Relaxed structures from a DFT study of randomly placed Si atoms on Cu sites in Cu (Fm-3m); 12.0 per 100 lattice sites

They can include metastable forms, forms that only their symmetry keeps from distorting, and reference structures, such as a clean host or a free molecule. Many lattices were held, and may come from another functional. Learned potentials proposed many of the starting structures, and made any amorphous part.

A periodic cell (183 Cu and 25 Si atoms), relaxed in PBEsol with the lattice free:
208
Lattice="3.5605 -8.9692 8.9325 3.5573 -7.1816 -10.724 12.4684 5.3888 0.0044" pbc="T T T"
Cu 3.561 -7.167 -10.698
Cu 5.359 -7.19 -8.98
Si 7.209 -5.446 -8.954
Cu 10.723 -5.412 -8.93
Cu 8.999 -3.576 -8.918
Cu 12.4 -3.561 -8.912
Cu 16.012 -3.59 -8.948
Cu 14.24 -1.803 -8.924
Si 5.344 -9.001 -7.315
Cu 3.593 -7.185 -7.154
Cu 7.11 -7.183 -7.169
Cu 5.357 -5.352 -7.234
Cu 8.905 -5.398 -7.154
Cu 7.106 -3.599 -7.221
Cu 8.92 -8.984 -7.141
Cu 10.686 -7.201 -7.121
Cu 12.455 -5.369 -7.125
Cu 16.063 -5.365 -7.148
Cu 14.239 -3.576 -7.123
Cu 12.405 -1.802 -7.142
Cu 14.24 -0.012 -7.104
Si 10.676 -3.64 -7.043
Cu 8.913 -10.758 -5.367
Cu 7.049 -8.985 -5.422
Si 5.351 -7.174 -5.421
Cu 8.897 -7.193 -5.36
Cu 3.605 -5.382 -5.375
Cu 14.238 -5.364 -5.379
Cu 5.379 -3.575 -5.366
Cu 8.862 -3.619 -5.375
Cu 16.104 -3.598 -5.391
Cu 7.145 -1.793 -5.389
Cu 14.235 -1.823 -5.36
Cu 12.46 -0.019 -5.351
Si 14.237 1.787 -5.355
Si 5.345 -10.856 -5.312
Cu 10.681 -8.981 -5.341
Cu 12.473 -7.171 -5.35
Cu 16.044 -7.151 -5.35
Cu 7.086 -5.395 -5.349
Cu 10.675 -5.4 -5.328
Cu 12.436 -3.572 -5.33
Cu 10.625 -1.786 -5.321
Cu 8.897 -12.561 -3.581
Cu 7.119 -10.763 -3.582
Cu 10.678 -10.783 -3.557
Cu 14.248 -10.779 -3.619
Cu 5.343 -8.998 -3.567
Cu 8.873 -8.981 -3.585
Cu 12.474 -8.97 -3.579
Cu 16.039 -8.974 -3.554
Cu 3.601 -7.184 -3.632
Cu 7.072 -7.194 -3.588
Cu 10.684 -7.189 -3.574
Cu 14.256 -7.152 -3.569
Si 5.342 -5.375 -3.557
Cu 8.898 -5.409 -3.581
Cu 12.469 -5.37 -3.571
Cu 16.034 -5.363 -3.569
Cu 3.563 -3.608 -3.573
Cu 14.26 -3.585 -3.586
Cu 5.331 -1.802 -3.567
Cu 12.45 -1.792 -3.553
Cu 7.12 0.002 -3.593
Cu 10.66 -0.014 -3.56
Cu 14.239 -0.004 -3.597
Cu 12.454 1.769 -3.586
Cu 17.811 -7.188 -3.536
Cu 7.096 -3.589 -3.533
Cu 10.665 -3.576 -3.534
Cu 8.846 -1.801 -3.512
Cu 7.127 -12.583 -1.784
Si 14.217 -12.6 -1.838
Cu 8.882 -10.752 -1.791
Cu 12.484 -10.806 -1.796
Cu 15.986 -10.791 -1.758
Cu 5.365 -10.742 -1.763
Si 7.108 -8.973 -1.785
Cu 10.706 -8.975 -1.806
Cu 14.222 -8.965 -1.809
Si 17.792 -8.949 -1.775
Cu 5.33 -7.199 -1.768
Cu 8.879 -7.215 -1.808
Cu 12.475 -7.16 -1.799
Cu 16.01 -7.16 -1.795
Cu 3.567 -5.405 -1.799
Cu 7.084 -5.37 -1.796
Cu 10.681 -5.406 -1.786
Si 14.243 -5.369 -1.791
Si 8.949 -3.684 -1.828
Cu 1.741 -3.612 -1.775
Cu 12.495 -3.579 -1.785
Cu 16.004 -3.577 -1.785
Cu 3.528 -1.794 -1.801
Cu 14.262 -1.766 -1.802
Si 7.047 -1.721 -1.832
Cu 5.328 0.049 -1.79
Cu 12.462 -0.009 -1.787
Si 8.972 0.122 -1.794
Cu 10.703 1.835 -1.787
Cu 12.474 3.609 -1.787
Cu 8.938 -14.343 -1.749
Cu 10.661 -12.565 -1.736
Si 5.245 -3.579 -1.714
Cu 10.614 -1.791 -1.745
Cu 7.186 -3.517 -0.067
Cu 7.076 -14.358 -0.001
Si 8.83 -12.503 -0.012
Cu 7.103 -10.742 0.017
Cu 10.658 -10.747 -0.012
Si 14.241 -10.641 -0.003
Cu 5.334 -8.964 0.006
Cu 12.452 -8.954 -0.034
Cu 16.033 -8.962 -0.001
Cu 8.896 -8.947 -0.006
Si 3.562 -7.174 0.008
Cu 7.128 -7.183 0
Cu 10.679 -7.174 -0.013
Cu 17.774 -7.173 -0.014
Cu 14.248 -7.142 -0.001
Cu 5.358 -5.367 0.018
Cu 8.881 -5.396 -0.02
Cu 12.473 -5.372 -0.004
Cu 16.019 -5.393 0.001
Cu 3.556 -3.584 -0.001
Cu 10.669 -3.59 -0.013
Cu 14.253 -3.581 -0.002
Cu 1.791 -1.793 -0.027
Cu 5.344 -1.78 -0.025
Cu 12.459 -1.79 -0.008
Cu 7.204 -0.06 -0.044
Cu 3.583 0.006 -0.011
Cu 10.665 -0.007 0.012
Cu 14.254 -0.014 -0.005
Cu 5.379 1.808 0.022
Cu 12.458 1.787 0.002
Cu 8.903 1.857 -0.003
Si 10.726 3.575 0.009
Si 8.983 -1.801 0.196
Cu 1.774 -3.617 1.735
Cu 7.108 -12.567 1.784
Cu 5.33 -10.776 1.785
Cu 8.896 -10.762 1.785
Cu 12.487 -10.775 1.753
Cu 7.109 -8.972 1.812
Cu 10.682 -8.966 1.779
Cu 14.228 -8.93 1.793
Cu 5.339 -7.164 1.781
Cu 8.91 -7.17 1.769
Cu 12.454 -7.158 1.781
Cu 16.022 -7.182 1.809
Cu 3.567 -5.384 1.784
Cu 7.134 -5.37 1.781
Cu 10.687 -5.376 1.762
Cu 14.246 -5.375 1.821
Cu 5.369 -3.584 1.794
Cu 8.913 -3.614 1.839
Cu 12.469 -3.587 1.763
Cu 16.034 -3.579 1.76
Cu 3.592 -1.819 1.772
Cu 7.143 -1.804 1.817
Cu 10.721 -1.797 1.843
Cu 14.252 -1.789 1.777
Cu 5.393 -0.024 1.777
Cu 8.918 0.014 1.841
Cu 12.462 0.006 1.793
Cu 10.668 1.816 1.795
Si 12.451 -8.975 3.536
Cu 7.11 -10.788 3.575
Cu 8.877 -8.977 3.564
Cu 5.333 -8.949 3.57
Cu 3.558 -7.18 3.585
Cu 7.109 -7.166 3.562
Cu 10.689 -7.173 3.577
Cu 14.208 -7.174 3.585
Cu 5.33 -5.373 3.566
Cu 8.917 -5.408 3.606
Cu 16.042 -5.377 3.571
Cu 12.457 -5.332 3.595
Cu 3.531 -3.597 3.57
Cu 7.133 -3.599 3.59
Cu 10.693 -3.581 3.613
Cu 14.268 -3.578 3.561
Cu 8.919 -1.791 3.629
Cu 12.489 -1.796 3.586
Cu 10.708 0.027 3.588
Cu 14.25 -0.021 3.576
Cu 12.476 -7.153 5.349
Si 10.687 -5.377 5.318
Cu 14.285 -5.337 5.336
Cu 5.333 -10.789 5.354
Cu 7.104 -8.986 5.355
Cu 5.303 -7.171 5.364
Si 8.819 -7.241 5.352
Cu 3.563 -5.36 5.368
Cu 7.09 -5.392 5.355
Cu 8.89 -3.585 5.376
Si 16.081 -3.593 5.376
Si 12.511 -3.499 5.363
Cu 10.713 -1.751 5.382
Cu 14.284 -1.814 5.367
Cu 7.114 -7.161 7.135
Cu 10.697 -7.15 7.105
Cu 8.9 -5.402 7.109
Cu 12.477 -5.323 7.11
Cu 5.348 -8.959 7.158
Cu 3.559 -7.183 7.17
Cu 14.252 -3.588 7.189

A periodic cell (183 Cu and 25 Si atoms), relaxed in PBEsol with the lattice free:
208
Lattice="3.5854 -7.1676 -10.748 -10.7234 3.5806 -7.1523 7.1391 10.72 -3.5723" pbc="T T T"
Cu -1.79 3.55 -19.65
Cu -0.013 5.398 -19.674
Cu -5.348 -1.837 -17.875
Cu -3.572 -0.017 -17.894
Cu -1.801 1.76 -17.903
Cu -3.574 3.565 -17.877
Cu 0.004 3.571 -17.918
Cu 1.776 5.342 -17.868
Cu 5.341 5.342 -17.867
Cu -1.794 5.365 -17.884
Cu -0.007 7.146 -17.873
Si -0.072 1.77 -16.222
Cu -5.329 -3.601 -16.117
Cu -7.15 -1.854 -16.137
Cu -3.551 -1.826 -16.107
Cu -5.36 -0.026 -16.123
Cu -1.791 -0.019 -16.111
Cu 3.542 1.707 -16.092
Cu -3.6 1.783 -16.109
Cu 5.355 3.537 -16.102
Cu -1.779 3.581 -16.102
Si 3.552 5.336 -16.104
Cu -3.579 5.363 -16.099
Cu -0.03 5.389 -16.094
Cu -1.81 7.169 -16.078
Cu 1.794 7.161 -16.125
Cu 0.003 8.932 -16.106
Cu 1.693 3.514 -16.04
Cu 0.11 0.033 -14.434
Cu -1.739 1.795 -14.359
Cu -3.56 -3.597 -14.302
Cu -0.001 -3.595 -14.298
Cu 1.793 -1.852 -14.307
Cu -5.348 -1.806 -14.344
Cu -1.749 -1.785 -14.338
Cu -7.115 -0.037 -14.342
Cu -3.564 -0.005 -14.343
Cu 3.567 -0.049 -14.302
Cu -5.362 1.781 -14.325
Si 1.87 1.775 -14.292
Cu 5.381 1.765 -14.32
Cu -3.568 3.572 -14.323
Cu 3.579 3.57 -14.337
Cu 7.122 3.555 -14.295
Cu -1.814 5.402 -14.297
Cu 1.792 5.39 -14.335
Cu 5.339 5.354 -14.342
Cu -3.604 7.142 -14.303
Cu 3.581 7.145 -14.324
Cu 0.003 7.187 -14.313
Cu -1.792 8.93 -14.308
Cu 1.806 8.945 -14.318
Si -0.062 3.726 -14.243
Cu -1.731 0.014 -12.581
Cu -3.555 1.775 -12.576
Cu 0.053 1.815 -12.6
Si 1.787 7.166 -12.559
Cu 0.023 -5.408 -12.5
Cu -1.792 -3.574 -12.536
Cu 1.804 -3.603 -12.514
Cu -3.572 -1.751 -12.547
Si -0.022 -1.792 -12.542
Si 3.622 -1.815 -12.522
Cu -5.351 -0.002 -12.547
Cu 1.778 -0.028 -12.539
Cu 5.375 -0.013 -12.526
Cu -7.145 1.782 -12.546
Cu 3.594 1.801 -12.539
Cu 7.137 1.778 -12.513
Cu -5.367 3.572 -12.539
Cu -1.771 3.567 -12.53
Cu 1.79 3.588 -12.535
Cu 5.313 3.591 -12.513
Si 8.858 3.564 -12.452
Cu -3.579 5.345 -12.513
Cu 0.022 5.416 -12.511
Cu 3.529 5.377 -12.487
Cu 7.125 5.363 -12.511
Cu -5.372 7.114 -12.514
Cu 5.383 7.119 -12.509
Cu -1.816 7.165 -12.506
Cu 0.015 8.94 -12.518
Cu 3.572 8.898 -12.523
Cu -3.592 8.954 -12.493
Cu -1.78 10.713 -12.507
Cu 0 -3.591 -10.777
Cu -1.779 -1.78 -10.754
Cu 1.786 -1.817 -10.763
Cu -3.564 0.006 -10.752
Cu 0.022 0.009 -10.768
Cu 3.566 -0.021 -10.777
Cu -5.368 1.788 -10.766
Cu -1.781 1.771 -10.766
Si 1.846 1.771 -10.772
Si 7.205 7.206 -10.779
Cu 1.799 -5.41 -10.726
Cu 3.584 -3.575 -10.74
Cu 5.364 -1.8 -10.743
Cu -7.108 -0.007 -10.746
Cu -8.92 1.733 -10.743
Cu 5.371 1.757 -10.735
Cu -3.564 3.55 -10.745
Cu 0.032 3.519 -10.728
Cu -7.158 3.564 -10.737
Cu 3.525 3.567 -10.705
Cu 7.109 3.558 -10.726
Cu -5.346 5.337 -10.722
Cu -1.78 5.34 -10.744
Si 5.291 5.313 -10.726
Cu 1.74 5.404 -10.66
Cu 8.944 5.361 -10.748
Cu -3.588 7.139 -10.731
Cu 3.552 7.144 -10.723
Cu 0.009 7.194 -10.719
Cu -5.381 8.894 -10.703
Cu -1.799 8.943 -10.719
Cu 1.796 8.951 -10.724
Cu -3.608 10.716 -10.69
Cu -0.011 10.705 -10.73
Cu -1.842 12.509 -10.744
Cu 1.804 -3.576 -8.973
Cu 0.009 -1.802 -8.959
Cu -1.799 0.005 -8.966
Cu 1.797 -0.004 -8.96
Si -0.006 1.691 -8.96
Si -3.617 1.785 -9.004
Cu 3.585 1.778 -8.955
Cu -8.95 3.538 -8.959
Cu -1.741 3.513 -8.955
Si -0.053 5.381 -9.017
Cu 7.127 5.367 -8.989
Cu -1.807 7.138 -8.976
Cu 5.416 7.156 -8.961
Cu -3.587 8.915 -8.951
Cu -0.042 12.502 -8.967
Cu 3.576 -1.786 -8.935
Cu -5.348 0.029 -8.945
Cu 5.347 -0.01 -8.946
Cu -7.17 1.787 -8.93
Cu 1.721 3.539 -8.914
Cu -5.362 3.552 -8.949
Cu 5.354 3.581 -8.944
Cu -7.157 5.327 -8.926
Cu -3.583 5.347 -8.94
Cu 3.591 5.389 -8.92
Cu -5.368 7.12 -8.925
Si 1.845 7.235 -8.886
Cu -7.139 8.929 -8.929
Cu 3.59 8.932 -8.947
Cu -0.005 8.979 -8.928
Cu -1.814 10.734 -8.934
Cu 1.786 10.767 -8.932
Cu -1.783 -1.778 -7.183
Cu 1.812 -1.776 -7.168
Cu -3.562 0.028 -7.165
Cu -0.014 0.003 -7.159
Si 3.579 0.005 -7.157
Cu -5.358 1.787 -7.152
Cu -1.764 1.792 -7.158
Cu 1.786 1.776 -7.165
Cu 5.35 1.775 -7.167
Cu -3.559 3.535 -7.177
Si -7.108 3.564 -7.155
Cu 3.593 3.602 -7.165
Cu -1.729 5.283 -7.215
Cu 1.762 5.366 -7.195
Cu -3.558 7.118 -7.153
Cu 0.003 7.15 -7.202
Si 7.232 7.078 -7.175
Si 5.31 9.031 -7.23
Cu -5.361 5.338 -7.148
Cu 5.392 5.399 -7.111
Cu 3.61 7.173 -7.12
Cu -1.811 8.92 -7.143
Cu 1.755 8.95 -7.126
Cu -0.044 10.73 -7.109
Cu 3.544 10.732 -7.148
Si 0.04 3.533 -7.025
Si -1.709 6.981 -5.453
Cu 1.805 -3.588 -5.407
Cu 0.005 -1.789 -5.369
Cu -1.79 0.047 -5.383
Cu 1.794 -0.019 -5.373
Cu 3.563 1.77 -5.375
Cu -1.787 3.527 -5.353
Cu -5.346 3.555 -5.353
Cu -3.545 5.336 -5.409
Cu 0.032 5.327 -5.352
Cu 3.562 5.351 -5.36
Cu 7.057 8.847 -5.432
Cu 3.599 8.936 -5.36
Cu 5.362 10.72 -5.382
Si -3.585 1.796 -5.32
Cu 0.051 1.778 -5.309
Cu 1.819 3.568 -5.347
Cu 1.783 7.138 -5.344
Si 5.29 7.086 -5.238
Cu 0.01 -0.002 -3.602
Cu -1.806 1.815 -3.556
Cu 3.57 3.532 -3.562
Si 1.802 1.776 -3.546
Cu 0.018 3.564 -3.521
Cu 1.799 5.367 -3.549
Cu 3.568 7.162 -3.541
Cu 5.358 8.973 -3.526
Cu 0.006 1.752 -1.771
Cu 1.795 3.549 -1.76
Si 0 -0.022 -0.062

A periodic cell (183 Cu and 25 Si atoms), relaxed in PBEsol with the lattice free:
208
Lattice="0.0162 7.1582 10.7088 -0.0086 -10.747 7.1456 14.3034 0.018 0.0097" pbc="T T T"
Cu 7.166 0.001 0.029
Cu 10.716 0.001 0.056
Cu 0.033 -1.782 1.729
Cu 3.541 -1.779 1.78
Si 7.06 -1.726 1.786
Si 10.828 -1.731 1.814
Cu 1.784 -0.017 1.795
Cu 5.329 -0.001 1.794
Cu 8.94 0.025 1.814
Cu 12.562 0.037 1.801
Si 0.069 -3.525 3.435
Cu 7.14 -3.564 3.504
Cu 10.705 -3.567 3.536
Cu 8.933 -1.818 3.506
Cu 3.582 -3.575 3.574
Cu 1.779 -1.775 3.601
Cu 5.357 -1.796 3.572
Cu 12.581 -1.777 3.606
Cu 0.01 0.03 3.59
Cu 3.582 0.005 3.593
Cu 7.154 -0.004 3.576
Cu 10.745 -0.006 3.554
Cu 1.816 1.782 3.576
Cu 5.364 1.801 3.586
Cu 8.955 1.805 3.578
Cu 12.525 1.829 3.591
Cu 10.704 -5.356 5.319
Cu 12.609 -3.651 5.267
Cu 1.75 -3.59 5.334
Cu 3.601 -1.812 5.343
Cu 8.957 -0.016 5.335
Cu 7.169 1.797 5.338
Cu 1.755 -7.13 5.359
Cu 5.396 -7.145 5.383
Cu 8.916 -7.144 5.392
Cu 12.494 -7.135 5.35
Si 0.042 -5.396 5.352
Cu 3.594 -5.368 5.375
Cu 7.141 -5.352 5.356
Cu 5.373 -3.59 5.369
Cu 8.928 -3.574 5.369
Cu 7.156 -1.774 5.351
Cu 10.727 -1.824 5.351
Si 0.013 -1.694 5.42
Cu 1.805 0 5.372
Cu 5.368 0.008 5.362
Cu 12.511 0.027 5.368
Cu 0.018 1.824 5.362
Cu 3.595 1.813 5.391
Cu 10.73 1.789 5.359
Cu 1.825 3.592 5.449
Cu 12.515 3.597 5.383
Cu 1.771 -8.931 7.141
Cu 10.707 -7.098 7.144
Cu 1.756 -5.413 7.144
Cu 0.009 -3.583 7.146
Cu 10.795 -3.642 7.136
Si 7.148 -3.506 7.094
Cu 1.78 -1.823 7.149
Cu 5.359 -1.795 7.145
Cu 8.969 -1.785 7.114
Cu 12.528 -1.807 7.094
Cu 3.585 -0.034 7.141
Cu 7.149 0.023 7.127
Si 10.729 -0.003 7.129
Si 1.808 1.741 7.088
Cu 5.406 1.813 7.134
Cu 8.949 1.779 7.133
Cu 7.207 3.591 7.142
Cu 10.718 3.597 7.14
Cu 5.364 -8.949 7.163
Cu 8.932 -8.934 7.173
Cu 12.492 -8.941 7.154
Cu 3.598 -7.152 7.181
Si 14.228 -7.237 7.166
Cu 7.146 -7.148 7.21
Cu 5.392 -5.362 7.209
Cu 12.599 -5.384 7.153
Cu 8.897 -5.338 7.165
Cu 3.537 -3.604 7.154
Cu 0.004 0.03 7.169
Cu 12.482 1.792 7.163
Cu 14.284 3.57 7.183
Si 3.677 3.666 7.156
Cu 3.554 -8.972 8.931
Cu 10.728 -8.927 8.942
Cu 8.973 -7.132 8.941
Si 10.776 -5.358 8.935
Cu 5.371 -3.563 8.918
Cu 8.95 -3.563 8.908
Cu 12.553 -3.597 8.943
Si 3.572 -1.79 8.916
Cu 7.174 -1.776 8.907
Cu 10.747 -1.783 8.897
Cu 1.784 0.036 8.884
Cu 5.371 0.005 8.909
Cu 8.95 -0.006 8.921
Cu 12.489 -0.011 8.925
Cu 3.603 1.825 8.864
Cu 7.168 1.796 8.933
Cu 10.692 1.791 8.936
Cu 1.794 3.507 8.876
Cu 5.403 3.592 8.935
Cu 8.949 3.602 8.923
Cu 12.486 3.612 8.923
Cu 3.603 5.366 8.941
Cu 7.182 5.384 8.931
Cu 10.719 5.386 8.916
Cu 14.313 5.414 8.923
Cu 0.006 -8.941 8.956
Cu 7.146 -8.947 8.955
Si 1.818 -7.228 8.964
Si 5.336 -7.229 8.953
Cu 12.508 -7.143 8.95
Cu 0.079 -5.423 8.98
Cu 3.515 -5.402 8.953
Si 7.183 -5.353 9.001
Cu 1.782 -3.571 8.954
Cu 14.286 -1.791 8.966
Si 14.207 1.809 8.987
Cu 3.563 -7.154 10.728
Cu 7.155 -7.151 10.709
Cu 10.727 -7.142 10.736
Cu 5.378 -5.373 10.687
Cu 8.958 -5.366 10.719
Cu 12.509 -5.389 10.742
Cu 0.019 -3.599 10.737
Cu 3.585 -3.571 10.712
Cu 7.146 -3.578 10.719
Cu 10.736 -3.566 10.675
Cu 5.327 -1.78 10.703
Si 8.901 -1.808 10.691
Si 12.549 -1.807 10.712
Cu 1.827 -1.744 10.704
Cu 3.583 0.027 10.663
Cu 7.156 -0.017 10.692
Cu 10.714 -0.035 10.719
Cu 14.28 0.028 10.692
Cu 1.781 1.784 10.714
Cu 5.374 1.787 10.702
Cu 8.934 1.804 10.698
Cu 12.473 1.831 10.704
Cu 3.575 3.55 10.717
Cu 0.018 3.574 10.658
Cu 1.813 5.357 10.66
Cu 5.363 5.374 10.713
Cu 12.529 5.382 10.71
Cu 0.052 -7.152 10.761
Si 1.8 -5.319 10.813
Cu 7.16 3.603 10.752
Cu 10.72 3.619 10.752
Cu 8.952 5.356 10.803
Si 1.722 0.018 12.436
Cu 5.385 -7.144 12.522
Cu 8.946 -7.148 12.499
Cu 0.012 -5.384 12.537
Cu 3.593 -5.363 12.513
Cu 7.155 -5.351 12.518
Cu 10.726 -5.333 12.53
Cu 1.813 -3.561 12.506
Cu 5.346 -3.56 12.502
Cu 8.943 -3.557 12.488
Cu 12.527 -3.564 12.499
Cu 0.012 -1.784 12.489
Cu 7.141 -1.801 12.495
Cu 10.726 -1.819 12.492
Cu 3.564 -1.721 12.537
Cu 8.936 -0.065 12.486
Cu 5.388 -0.008 12.499
Cu 12.483 -0.035 12.473
Cu 3.568 1.73 12.515
Cu 7.149 1.742 12.484
Cu 10.697 1.756 12.474
Cu 14.275 1.805 12.51
Si 8.934 3.467 12.493
Cu 1.824 3.588 12.476
Cu 5.333 3.567 12.486
Cu 12.549 3.599 12.514
Si 12.385 1.716 14.191
Cu 1.81 -5.353 14.342
Cu 5.392 -5.338 14.305
Cu 8.94 -5.33 14.284
Cu 12.517 -5.339 14.294
Cu 0.041 -3.567 14.286
Cu 3.578 -3.553 14.311
Cu 7.139 -3.555 14.296
Si 10.728 -3.557 14.294
Cu 5.371 -1.775 14.302
Cu 8.95 -1.813 14.332
Cu 12.505 -1.814 14.316
Cu 1.797 -1.725 14.277
Cu 7.193 -0.022 14.297
Cu 10.691 -0.021 14.287
Cu 14.25 0.027 14.273
Cu 1.792 1.765 14.271
Cu 5.387 1.791 14.278
Cu 8.91 1.785 14.278
Si 3.658 0.02 14.358
Si 1.809 -3.564 16.067
Cu 5.395 -3.565 16.091
Cu 8.95 -3.588 16.11
Cu 12.481 -3.577 16.088
Cu 0.009 -1.809 16.058
Cu 3.574 -1.755 16.075
Cu 7.165 -1.788 16.109
Cu 10.723 -1.782 16.109
Cu 0.018 -3.594 17.836
Cu 3.567 -3.568 17.832
